Relaxed surfaces of SiGe3 (P3m1)

Miller indices refer to the conventional cell with roughly a = 3.9 Å, c = 6.5 Å. A slab's termination, or an adsorbate's site, needn't be the most stable one. Unless it was free, the lattice is the bulk crystal's, which may come from another functional.

A (10-10) slab (15 Ge and 5 Si atoms), relaxed in r2SCAN+rVV10 with the first 8 atoms held:
20
Lattice="3.9365 0 0 0 6.507 0 0 0 28.6727" pbc="T T F"
Ge 1.968 3.267 11.495
Ge 1.968 5.725 11.495
Si 1.968 0.007 13.768
Ge 1.968 2.415 13.768
Ge 0 3.267 14.905
Ge 0 5.725 14.905
Si 0 0.007 17.177
Ge 0 2.415 17.177
Si 1.968 6.395 6.818
Ge 1.968 2.097 7.413
Ge 0 3.315 8.034
Ge 0 5.768 8.058
Ge 0 2.393 10.356
Si 0 6.496 10.354
Ge 1.968 3.294 18.316
Ge 1.968 5.751 18.324
Ge 1.968 2.355 20.638
Si 1.968 6.456 20.623
Ge 0 3.596 21.252
Ge 0 5.866 21.906

A (11-20) slab (21 Ge and 7 Si atoms), relaxed in r2SCAN+rVV10:
28
Lattice="6.507 0 0 0 6.8181 0 0 0 25.7094" pbc="T T F"
Ge 2.38 1.279 6.673
Ge 5.717 5.575 6.771
Si 0.219 0.782 7.445
Ge 3.436 6.035 7.368
Ge 3.23 2.214 8.834
Ge 5.676 2.315 8.919
Ge 2.359 4.504 8.889
Si 6.473 4.595 8.876
Ge 2.386 1.14 10.862
Si 6.487 1.14 10.891
Ge 3.242 5.675 10.877
Ge 5.701 5.68 10.88
Ge 3.239 2.254 12.855
Ge 5.696 2.285 12.855
Ge 2.38 4.531 12.855
Si 6.483 4.557 12.855
Ge 2.386 1.14 14.847
Si 6.487 1.14 14.818
Ge 3.242 5.675 14.832
Ge 5.701 5.68 14.83
Ge 5.676 2.315 16.79
Ge 2.359 4.504 16.821
Si 6.473 4.595 16.834
Ge 3.23 2.214 16.876
Si 0.219 0.782 18.264
Ge 3.436 6.035 18.341
Ge 5.717 5.575 18.938
Ge 2.38 1.279 19.036

A (0001) slab (6 Ge and 2 Si atoms), relaxed in r2SCAN+rVV10 with the first 4 atoms held:
8
Lattice="3.9365 0 0 -1.9682 3.4091 0 0 0 24.4553" pbc="T T F"
Ge 0 2.273 10.146
Ge 1.968 1.136 10.998
Ge 1.968 1.136 13.457
Si 0 2.273 14.246
Ge 1.968 1.136 7
Si 0 2.273 7.695
Ge 0 2.273 16.681
Ge 1.968 1.136 17.516

A (20-21) slab (42 Ge and 14 Si atoms), relaxed in r2SCAN+rVV10 with the first 24 atoms held:
56
Lattice="7.8729 0 0 1.9682 13.4532 0 0 0 24.6928" pbc="T T F"
Si 1.968 12.308 10.248
Si 5.905 12.308 10.248
Ge 3.936 8.879 10.524
Ge 7.873 8.879 10.524
Ge 3.936 1.184 10.858
Ge 7.873 1.184 10.858
Ge 3.936 11.257 11.147
Ge 7.873 11.257 11.147
Si 3.936 5.15 11.897
Si 7.873 5.15 11.897
Ge 1.968 1.72 12.173
Ge 5.905 1.72 12.173
Ge 3.936 7.479 12.507
Ge 7.873 7.479 12.507
Ge 1.968 4.099 12.796
Ge 5.905 4.099 12.796
Si 3.936 11.444 13.546
Si 7.873 11.444 13.546
Ge 1.968 8.015 13.822
Ge 5.905 8.015 13.822
Ge 1.968 0.32 14.156
Ge 5.905 0.32 14.156
Ge 1.968 10.393 14.445
Ge 5.905 10.393 14.445
Ge 1.417 9.597 6.998
Ge 5.921 2.288 7.353
Ge 1.98 2.023 7.458
Si 5.946 -0.001 7.59
Si 3.891 13.176 7.62
Ge 6.91 9.798 7.784
Ge 1.87 11.94 7.82
Ge 5.997 12.075 7.802
Si 5.919 5.908 8.288
Ge 3.95 2.544 8.827
Ge 7.881 2.54 8.827
Si 1.967 6.007 9.103
Ge 5.872 8.143 9.21
Ge 1.959 8.364 9.16
Ge 4.039 4.926 9.475
Ge 7.781 4.913 9.466
Si 1.81 4.287 15.234
Si 6.039 4.271 15.216
Ge 3.926 0.829 15.527
Ge 7.854 1.001 15.491
Ge 3.918 3.251 15.634
Ge 5.819 6.582 15.844
Ge 2.034 6.603 15.852
Ge 7.863 3.287 16.505
Ge 7.852 7.597 16.676
Si 5.854 10.687 16.842
Si 1.951 10.533 16.882
Ge 2.924 12.717 16.871
Ge 3.95 9.269 17.133
Ge 3.935 6.903 17.415
Ge 5.275 12.949 17.607
Ge 7.798 9.653 17.912

A (10-12) slab (21 Ge and 7 Si atoms), relaxed in r2SCAN+rVV10 with the first 12 atoms held:
28
Lattice="3.9365 0 0 0 9.4249 0 0 0 29.4229" pbc="T T F"
Ge 1.968 5.337 11.657
Si 0 1.209 12.269
Ge 1.968 9.267 12.483
Ge 0 5.104 13.058
Ge 0 2.871 14.011
Si 1.968 8.168 14.623
Ge 0 6.801 14.837
Ge 1.968 2.637 15.412
Ge 1.968 0.405 16.365
Si 0 5.702 16.977
Ge 1.968 4.335 17.191
Ge 0 0.171 17.766
Ge 1.968 1.693 6.693
Ge 1.968 4.264 7.645
Ge 0 0.812 8.116
Si 0 5.586 8.09
Ge 0 7.836 9.128
Si 1.968 3.613 10.008
Ge 0 2.224 10.146
Ge 1.968 7.59 10.626
Ge 0 7.341 18.811
Si 1.968 3.347 19.325
Ge 0 1.961 19.412
Ge 1.968 7.083 20.315
Ge 1.968 4.676 21.336
Ge 1.968 9.416 21.424
Si 0 1.35 21.78
Ge 0 3.794 22.788

A (11-21) slab (21 Ge and 7 Si atoms), relaxed in r2SCAN+rVV10 with the first 10 atoms held:
28
Lattice="6.8181 0 0 3.4091 6.7982 0 0 0 26.8408" pbc="T T F"
Ge 7.955 3.771 11.43
Si 5.682 4.526 11.658
Ge 2.273 0.032 12.355
Ge 4.545 0.847 12.602
Ge 4.545 3.201 13.314
Si 2.273 3.956 13.542
Ge 9.091 6.26 14.239
Ge 1.136 0.277 14.486
Ge 7.955 2.631 15.198
Si 5.682 3.386 15.426
Ge 7.112 2.199 7.075
Ge 7.686 4.421 7.944
Si 5.884 5.787 8.408
Ge 2.346 1.321 8.485
Ge 4.83 2.079 8.585
Ge 4.474 4.316 9.57
Si 9.059 5.123 9.774
Ge 5.666 0.655 10.413
Ge 1.185 1.42 10.687
Ge 5.629 5.687 16.154
Ge 7.968 6.447 16.43
Ge 4.541 2.036 17.065
Si 2.306 2.829 17.303
Ge 8.808 5.021 18.259
Ge 4.489 5.745 18.375
Ge 1.008 1.329 18.547
Si 6.048 2.772 18.763
Ge 6.533 4.869 19.765

A (10-13) slab (21 Ge and 7 Si atoms), relaxed in r2SCAN+rVV10 with the first 12 atoms held:
28
Lattice="3.9365 0 0 1.9682 12.1218 0 0 0 26.4656" pbc="T T F"
Ge 1.968 7.525 10.61
Si 3.936 8.907 10.666
Ge 3.936 0.954 10.867
Ge 1.968 0.453 12.196
Ge 3.936 4.649 12.44
Si 1.968 6.031 12.496
Ge 3.936 10.2 12.697
Ge 1.968 9.698 14.026
Ge 1.968 1.773 14.27
Si 3.936 3.155 14.326
Ge 1.968 7.323 14.527
Ge 3.936 6.822 15.856
Si 1.949 2.501 7.088
Ge 3.935 7.776 7.168
Ge 3.916 1.348 7.706
Ge 1.966 6.587 8.37
Ge 3.939 10.033 8.59
Si 1.97 11.419 8.847
Ge 1.964 4.139 8.88
Ge 3.933 3.448 10.258
Ge 1.968 11.087 16.007
Si 1.968 0.353 16.171
Ge 3.937 4.276 16.508
Ge 1.968 3.095 17.463
Ge 3.938 8.622 17.691
Si 1.97 9.93 18.127
Ge 1.969 0.905 18.574
Ge 1.969 11.94 19.689

A (11-22) slab (21 Ge and 7 Si atoms), relaxed in r2SCAN+rVV10 with the first 12 atoms held:
28
Lattice="6.8181 0 0 0 7.6051 0 0 0 25.2801" pbc="T T F"
Ge 1.136 1.776 10.321
Si 2.273 5.574 10.318
Ge 2.273 0.028 11.564
Ge 1.136 3.88 11.594
Ge 4.545 0.757 12.005
Si 5.682 4.555 12.002
Ge 5.682 6.615 13.248
Ge 4.545 2.861 13.278
Si 2.273 3.536 13.686
Ge 1.136 7.344 13.689
Ge 2.273 5.596 14.932
Ge 1.136 1.842 14.962
Ge 0.362 3.344 7.053
Si 2.852 7.118 8.034
Ge 2.373 1.927 8.125
Ge 0.879 5.658 8.085
Ge 4.799 2.861 8.441
Si 5.324 6.647 8.627
Ge 5.646 1.071 9.86
Ge 4.531 4.823 9.93
Si 5.66 2.491 15.366
Ge 4.545 6.388 15.379
Ge 5.422 4.509 16.642
Ge 4.784 0.783 16.797
Si 2.365 1.594 17.079
Ge 0.916 5.576 17.237
Ge 2.843 3.987 17.39
Ge 0.422 0.301 18.262

A (01-11) slab (45 Ge and 15 Si atoms), relaxed in r2SCAN+rVV10 with the first 27 atoms held:
60
Lattice="7.6051 0 0 3.0563 11.407 0 0 0 28.9987" pbc="T T F"
Si 3.062 3.255 11.617
Si 4.081 7.057 11.617
Si 5.1 10.859 11.617
Ge 2.387 1.398 12.989
Ge 3.406 5.2 12.989
Ge 4.425 9.003 12.989
Ge 6.141 0.392 13.519
Ge 7.16 4.195 13.519
Ge 8.179 7.997 13.519
Ge 7.889 1.962 14.131
Ge 8.908 5.764 14.131
Ge 9.926 9.566 14.131
Si 4.081 0.944 14.637
Si 5.1 4.747 14.637
Si 6.119 8.549 14.637
Ge 4.425 2.89 16.009
Ge 5.444 6.692 16.009
Ge 6.463 10.494 16.009
Ge 0.573 1.884 16.539
Ge 1.592 5.686 16.539
Ge 2.611 9.489 16.539
Ge 2.321 3.453 17.15
Ge 3.34 7.256 17.15
Ge 4.359 11.058 17.15
Si 6.119 2.436 17.656
Si 7.137 6.238 17.656
Si 8.156 10.041 17.656
Ge 8.194 6.6 6.856
Ge 4.853 8.83 6.982
Ge 8.62 8.916 7.639
Ge 5.283 2.652 7.927
Ge 5.921 6.784 7.942
Ge 4.349 4.938 7.981
Ge 6.607 10.261 7.978
Ge 3.238 1.265 8.093
Si 0.974 1.784 8.526
Si 2.085 5.588 8.591
Si 3.139 9.317 8.632
Ge 1.361 3.703 9.939
Ge 3.405 11.324 9.944
Ge 2.401 7.487 10.029
Ge 6.08 6.489 10.433
Ge 5.111 2.705 10.452
Ge 7.12 10.284 10.452
Ge 5.84 0.447 11.089
Ge 6.873 4.276 11.102
Ge 7.859 8.042 11.103
Ge 7.256 8.248 18.87
Ge 5.022 0.744 19.03
Ge 6.31 4.416 19.04
Ge 2.718 3.472 19.612
Ge 3.705 6.964 19.638
Ge 4.334 10.935 19.623
Si 8.414 4.781 20.043
Si 9.507 10.565 20.009
Si 8.997 7.022 20.332
Ge 5.325 8.781 20.286
Ge 2.99 1.168 20.541
Ge 4.489 4.855 20.66
Ge 7.946 8.94 21.387

A (01-12) slab (84 Ge and 28 Si atoms), relaxed in r2SCAN+rVV10 with the first 52 atoms held:
112
Lattice="9.4249 0 0 0 15.7458 0 0 0 30.3756" pbc="T T F"
Si 5.759 1.968 11.657
Si 5.759 5.905 11.657
Si 5.759 9.841 11.657
Si 5.759 13.778 11.657
Ge 0.463 0 12.269
Ge 0.463 3.936 12.269
Ge 0.463 7.873 12.269
Ge 0.463 11.809 12.269
Ge 1.873 1.968 12.438
Ge 1.873 5.905 12.438
Ge 1.873 9.841 12.438
Ge 1.873 13.778 12.438
Ge 6.037 0 13.012
Ge 6.037 3.936 13.012
Ge 6.037 7.873 13.012
Ge 6.037 11.809 13.012
Si 8.225 0 14.011
Si 8.225 3.936 14.011
Si 8.225 7.873 14.011
Si 8.225 11.809 14.011
Ge 2.929 1.968 14.623
Ge 2.929 5.905 14.623
Ge 2.929 9.841 14.623
Ge 2.929 13.778 14.623
Ge 4.339 0 14.791
Ge 4.339 3.936 14.791
Ge 4.339 7.873 14.791
Ge 4.339 11.809 14.791
Ge 8.503 1.968 15.366
Ge 8.503 5.905 15.366
Ge 8.503 9.841 15.366
Ge 8.503 13.778 15.366
Si 1.267 1.968 16.365
Si 1.267 5.905 16.365
Si 1.267 9.841 16.365
Si 1.267 13.778 16.365
Ge 5.395 0 16.977
Ge 5.395 3.936 16.977
Ge 5.395 7.873 16.977
Ge 5.395 11.809 16.977
Ge 6.805 1.968 17.145
Ge 6.805 5.905 17.145
Ge 6.805 9.841 17.145
Ge 6.805 13.778 17.145
Ge 1.544 0 17.72
Ge 1.544 3.936 17.72
Ge 1.544 7.873 17.72
Ge 1.544 11.809 17.72
Si 3.733 0 18.718
Si 3.733 3.936 18.718
Si 3.733 7.873 18.718
Si 3.733 11.809 18.718
Si 0.082 13.542 6.818
Ge 6.721 1.859 7.394
Ge 6.79 5.543 7.353
Ge 6.823 9.463 7.537
Ge 6.944 13.576 7.519
Si 9.4 9.253 7.847
Ge 1.08 4.492 7.979
Ge 5.289 3.713 8.092
Ge 5.495 7.446 8.098
Ge 5.544 15.55 8.056
Ge 0.966 11.629 8.237
Ge 1.22 7.167 8.263
Ge 5.697 11.575 8.292
Ge 1.113 15.008 8.449
Si 3.347 11.695 9.172
Si 3.371 15.592 9.22
Si 3.208 3.932 9.254
Si 3.397 7.787 9.299
Ge 7.431 2.169 9.829
Ge 7.35 6.025 9.843
Ge 7.366 10.012 9.946
Ge 8.972 4.125 9.983
Ge 7.439 13.967 9.964
Ge 8.911 0.166 10.054
Ge 8.916 7.934 10.057
Ge 8.848 11.946 10.122
Ge 3.535 1.914 10.592
Ge 3.565 9.79 10.639
Ge 3.563 13.655 10.638
Ge 3.588 5.839 10.696
Ge 7.887 1.941 19.339
Ge 7.843 9.733 19.32
Ge 7.801 13.763 19.314
Ge 7.803 5.854 19.371
Ge 9.208 11.749 19.39
Ge 9.319 3.93 19.541
Ge 9.309 7.782 19.545
Ge 9.323 15.66 19.514
Ge 3.951 5.913 19.985
Ge 3.91 1.952 20.175
Ge 3.894 9.872 20.17
Ge 3.908 13.791 20.178
Si 6.225 1.845 21.117
Si 6.058 6.068 21.09
Si 6.204 9.79 21.098
Si 6.26 13.997 21.207
Ge 2.112 5.963 21.497
Ge 1.615 13.978 21.495
Ge 0.547 11.774 21.702
Ge 0.966 3.886 21.821
Ge 0.928 8.024 21.843
Ge 7.3 11.874 21.788
Ge 0.407 0.302 21.934
Ge 6.743 4.01 22.007
Ge 2.397 1.908 22.301
Ge 2.364 10.02 22.304
Si 8.346 7 22.644
Ge 7.136 0.102 22.694
Ge 6.143 7.913 22.71
Si 8.6 4.753 23.177
